Relaxed crystal structures

Nb3Si (Pm-3n), relaxed in PBEsol:
{"group": "Pm-3n", "cell": {"a": 5.061}, "sites": [["Nb", "6c", 0.25, 0, 0.5], ["Si", "2a", 0, 0, 0]]}
